Relaxed crystal structures

AuBi (Cmcm), relaxed in r2SCAN:
{"group": "Cmcm", "cell": {"a": 4.195, "b": 10.963, "c": 4.23}, "sites": [["Au", "4c", 0, 0.0915, 0.25], ["Bi", "4c", 0, 0.3577, 0.25]]}

ScSi (Cmcm), relaxed in r2SCAN:
{"group": "Cmcm", "cell": {"a": 4.037, "b": 11.985, "c": 5.994}, "sites": [["Sc", "4c", 0, 0.0479, 0.25], ["Sc", "4c", 0, 0.7771, 0.25], ["Si", "8f", 0, 0.3996, 0.0491]]}
